Relaxed structures: P42/mnm RuO2(101) on I4/mmm Pt2Si(101)

4 cells of RuO2(101) on 7 of Pt2Si(101), with [12-1] along [15-1]; the film is strained by +1.6% and −0.5% in the plane and −0.4% along its normal. The learned potential PET-MAD placed the film on the substrate, for up to three pairs of terminations. DFT then relaxed up to 6 Å on each side of the interface, with the rest of the substrate held and the rest of the film rigid, and the same atoms of each slab alone.

The interface (80 O, 56 Pt, 40 Ru and 28 Si atoms), relaxed in r2SCAN+rVV10:
204
Lattice="-9.8447 3.5694 0 -7.8758 -7.1388 0 0 0 38.4" pbc="T T F"
Pt -9.848 -5.553 6.988
Pt -15.754 -1.983 6.988
Pt -11.816 -1.983 6.988
Pt -7.878 -1.983 6.988
Pt -3.941 -1.983 6.988
Pt -9.848 1.586 6.988
Pt -5.91 1.586 6.988
Si -7.877 -6.762 7.467
Si -13.784 -3.193 7.467
Si -9.846 -3.193 7.467
Si -5.908 -3.193 7.467
Si -11.815 0.376 7.467
Si -7.877 0.376 7.467
Si -3.939 0.376 7.467
Pt -11.815 -4.35 8.428
Pt -7.877 -4.35 8.428
Pt -13.784 -0.781 8.428
Pt -9.846 -0.781 8.428
Pt -5.909 -0.781 8.428
Pt -1.971 -0.781 8.428
Pt -7.877 2.788 8.428
Pt -7.877 -6.721 10.004
Pt -13.783 -3.152 10.004
Pt -9.845 -3.152 10.004
Pt -5.908 -3.152 10.004
Pt -11.814 0.417 10.004
Pt -7.876 0.417 10.004
Pt -3.939 0.418 10.004
Si -11.814 -4.371 10.836
Si -7.876 -4.371 10.836
Si -13.783 -0.802 10.836
Si -9.845 -0.802 10.836
Si -5.907 -0.802 10.836
Si -1.969 -0.802 10.836
Si -7.876 2.768 10.836
Pt -9.845 -5.586 11.641
Pt -15.752 -2.017 11.641
Pt -11.814 -2.017 11.641
Pt -7.876 -2.017 11.641
Pt -3.938 -2.017 11.641
Pt -9.845 1.553 11.641
Pt -5.907 1.553 11.641
Pt -11.814 -4.5 13.283
Pt -7.876 -4.5 13.283
Pt -13.783 -0.931 13.283
Pt -9.845 -0.931 13.283
Pt -5.907 -0.931 13.283
Pt -1.969 -0.931 13.283
Pt -7.876 2.639 13.283
Si -9.842 -5.722 14.109
Si -15.791 -2.155 14.126
Si -11.83 -2.122 14.061
Si -7.855 -2.136 14.067
Si -3.953 -2.12 14.116
Si -5.867 1.43 14.122
Si -9.836 1.454 14.097
Pt -7.906 -6.927 14.923
Pt -5.908 -3.375 14.927
Pt -13.809 -3.343 14.903
Pt -9.84 -3.308 14.864
Pt -3.923 0.218 14.937
Pt -11.825 0.27 14.89
Pt -7.838 0.253 14.869
Pt -11.836 -2.056 16.436
Pt -9.845 -5.631 16.478
Pt -7.884 -2.072 16.464
Pt -3.976 -2.103 16.547
Pt -9.793 1.403 16.477
Pt -15.885 -2.208 16.574
Pt -5.81 1.336 16.593
Si -13.84 -3.358 17.308
Si -9.892 -3.212 17.306
Si -7.861 0.222 17.33
Si -5.898 -3.342 17.41
Si -11.824 0.315 17.418
Pt -1.875 -0.867 17.826
Si -3.926 0.29 17.922
Pt -11.76 -4.392 18.017
Pt -7.983 -4.358 18.003
Pt -13.811 -0.98 17.989
Pt -9.931 -0.944 18.121
Pt -7.83 2.571 18.111
Si -7.834 -6.726 18.243
Pt -6.061 -1.088 18.206
O -4.393 -0.017 19.563
O -7.82 -6.421 19.904
O -13.2 -1.791 19.888
O -8.828 -0.973 19.901
O -12.352 -4.399 19.974
O -7.792 -3.551 19.95
O -3.415 -2.623 20.041
O -8.761 1.782 19.967
Ru -7.235 -1.826 20.547
Ru -2.795 -0.982 20.518
Ru -8.985 -4.915 20.616
Ru -4.486 -4.015 20.624
Ru -11.7 -2.715 20.602
Ru -9.925 0.417 20.61
Ru -5.579 1.337 20.622
Ru -16.07 -3.68 20.692
O -10.169 -6.301 21.261
O -15.524 -1.816 21.324
O -11.114 -0.926 21.347
O -6.693 -0.066 21.323
O -14.538 -4.437 21.436
O -10.11 -3.491 21.357
O -5.68 -2.59 21.363
O -11.078 1.854 21.352
O -3.692 -0.886 22.325
O -8.174 -4.601 22.369
O -16.976 -3.562 22.428
O -12.532 -2.678 22.376
O -8.111 -1.793 22.376
O -13.581 -0.129 22.415
O -9.136 0.783 22.382
O -4.72 1.642 22.353
Ru -6.567 -5.378 23.111
Ru -13.698 -4.049 23.144
Ru -9.281 -3.149 23.113
Ru -4.85 -2.24 23.112
Ru -11.981 -0.927 23.121
Ru -7.56 -0.045 23.112
Ru -3.13 0.849 23.078
Ru -10.276 2.208 23.122
O -10.449 -4.513 23.874
O -6.014 -3.606 23.881
O -14.837 -2.61 23.898
O -10.41 -1.722 23.896
O -5.984 -0.825 23.89
O -1.564 0.068 23.885
O -11.431 0.841 23.88
O -6.99 1.728 23.894
O -7.442 -5.373 24.899
O -12.87 -3.691 24.901
O -8.45 -2.807 24.888
O -4.013 -1.905 24.879
O -12.856 -0.915 24.911
O -8.43 -0.023 24.901
O -4.001 0.872 24.885
O -9.439 2.542 24.894
Ru -8.601 -6.739 25.657
Ru -11.308 -4.509 25.657
Ru -6.878 -3.616 25.657
Ru -14.016 -2.278 25.657
Ru -9.586 -1.385 25.657
Ru -5.156 -0.493 25.657
Ru -12.293 0.846 25.657
Ru -7.863 1.738 25.657
O -9.748 -5.329 26.433
O -5.318 -4.437 26.433
O -15.166 -3.652 26.424
O -10.736 -2.76 26.424
O -6.306 -1.867 26.424
O -1.876 -0.975 26.424
O -10.732 0.025 26.433
O -6.302 0.917 26.433
O -7.778 -6.394 27.414
O -12.183 -4.497 27.425
O -7.752 -3.605 27.425
O -3.322 -2.712 27.425
O -13.192 -1.932 27.414
O -8.762 -1.04 27.414
O -4.332 -0.148 27.414
O -8.737 1.749 27.425
Ru -8.892 -4.974 28.196
Ru -16.069 -3.645 28.205
Ru -11.639 -2.753 28.205
Ru -7.209 -1.86 28.205
Ru -2.779 -0.968 28.205
Ru -14.307 -0.513 28.196
Ru -9.877 0.38 28.196
Ru -5.446 1.272 28.196
O -15.481 -1.889 28.936
O -11.051 -0.997 28.936
O -6.621 -0.104 28.936
O -2.191 0.788 28.936
O -14.478 -4.455 28.951
O -10.048 -3.563 28.951
O -5.618 -2.671 28.951
O -11.032 1.791 28.951
O -8.041 -4.647 29.951
O -16.962 -3.665 29.98
O -12.531 -2.772 29.98
O -8.101 -1.88 29.98
O -3.671 -0.988 29.98
O -13.456 -0.185 29.951
O -9.025 0.708 29.951
O -4.595 1.6 29.951
Ru -6.401 -5.408 30.695
Ru -13.765 -4.13 30.7
Ru -9.335 -3.237 30.7
Ru -4.905 -2.345 30.7
Ru -11.816 -0.946 30.695
Ru -7.386 -0.054 30.695
Ru -2.956 0.839 30.695
Ru -10.32 2.117 30.7
O -10.287 -4.674 31.408
O -5.856 -3.781 31.408
O -14.864 -2.82 31.437
O -10.434 -1.927 31.437
O -6.004 -1.035 31.437
O -1.573 -0.143 31.437
O -11.271 0.68 31.408
O -6.841 1.573 31.408

The strained slab of P42/mnm RuO2(101) alone (80 O and 40 Ru atoms), relaxed in r2SCAN+rVV10:
120
Lattice="-9.8447 3.5694 0 -7.8758 -7.1388 0 0 0 25.6" pbc="T T F"
O -7.743 -6.26 7.037
O -13.158 -1.798 7.037
O -8.728 -0.906 7.037
O -4.297 -0.014 7.037
O -12.307 -4.409 7.053
O -7.877 -3.517 7.053
O -3.447 -2.625 7.053
O -8.861 1.837 7.053
Ru -8.831 -4.944 7.765
Ru -16.205 -3.671 7.767
Ru -11.775 -2.779 7.767
Ru -7.345 -1.886 7.767
Ru -2.915 -0.994 7.767
Ru -14.246 -0.482 7.765
Ru -9.816 0.41 7.765
Ru -5.386 1.302 7.765
O -10.075 -6.295 8.484
O -14.556 -4.419 8.505
O -10.126 -3.526 8.505
O -5.696 -2.634 8.505
O -15.491 -1.833 8.484
O -11.06 -0.941 8.484
O -6.63 -0.048 8.484
O -11.11 1.828 8.505
O -8.124 -4.574 9.51
O -16.972 -3.575 9.524
O -12.542 -2.683 9.523
O -8.111 -1.791 9.523
O -3.681 -0.898 9.523
O -13.539 -0.112 9.51
O -9.109 0.78 9.51
O -4.679 1.672 9.51
Ru -6.542 -5.393 10.251
Ru -13.71 -4.058 10.257
Ru -9.28 -3.166 10.257
Ru -4.849 -2.273 10.257
Ru -11.956 -0.932 10.251
Ru -7.526 -0.039 10.251
Ru -3.096 0.853 10.251
Ru -10.264 2.188 10.257
O -10.425 -4.527 11.028
O -5.995 -3.635 11.028
O -14.83 -2.63 11.041
O -10.4 -1.737 11.04
O -5.97 -0.845 11.04
O -1.54 0.048 11.04
O -11.409 0.827 11.028
O -6.979 1.719 11.028
O -7.432 -5.391 12.037
O -12.863 -3.714 12.027
O -8.433 -2.822 12.027
O -4.003 -1.93 12.027
O -12.847 -0.929 12.037
O -8.417 -0.036 12.037
O -3.986 0.856 12.037
O -9.417 2.532 12.026
Ru -8.588 -6.755 12.8
Ru -11.295 -4.524 12.799
Ru -6.865 -3.632 12.799
Ru -14.002 -2.293 12.8
Ru -9.572 -1.401 12.8
Ru -5.142 -0.509 12.8
Ru -12.279 0.83 12.799
Ru -7.849 1.722 12.799
O -9.735 -5.344 13.576
O -5.304 -4.452 13.576
O -15.153 -3.667 13.567
O -10.723 -2.775 13.567
O -6.293 -1.883 13.567
O -1.862 -0.99 13.567
O -10.719 0.01 13.576
O -6.289 0.902 13.576
O -7.764 -6.41 14.556
O -12.169 -4.513 14.568
O -7.739 -3.62 14.568
O -3.309 -2.728 14.568
O -13.179 -1.948 14.556
O -8.749 -1.056 14.556
O -4.319 -0.163 14.556
O -8.723 1.734 14.568
Ru -8.879 -4.99 15.338
Ru -16.056 -3.661 15.348
Ru -11.626 -2.768 15.348
Ru -7.196 -1.876 15.348
Ru -2.765 -0.984 15.348
Ru -14.293 -0.528 15.338
Ru -9.863 0.364 15.338
Ru -5.433 1.256 15.338
O -14.464 -4.471 16.093
O -10.034 -3.579 16.093
O -5.604 -2.686 16.093
O -15.468 -1.905 16.079
O -11.038 -1.012 16.079
O -6.607 -0.12 16.079
O -2.177 0.772 16.079
O -11.019 1.775 16.093
O -8.027 -4.662 17.094
O -16.948 -3.68 17.122
O -12.518 -2.788 17.122
O -8.088 -1.896 17.122
O -3.658 -1.003 17.122
O -13.442 -0.2 17.094
O -9.012 0.692 17.094
O -4.582 1.584 17.094
Ru -6.388 -5.423 17.837
Ru -13.752 -4.145 17.843
Ru -9.322 -3.253 17.843
Ru -4.892 -2.36 17.843
Ru -11.803 -0.962 17.837
Ru -7.372 -0.069 17.837
Ru -2.942 0.823 17.837
Ru -10.306 2.101 17.843
O -10.273 -4.689 18.55
O -5.843 -3.797 18.55
O -14.85 -2.835 18.58
O -10.42 -1.943 18.58
O -5.99 -1.051 18.58
O -1.56 -0.159 18.58
O -11.258 0.665 18.55
O -6.827 1.557 18.55
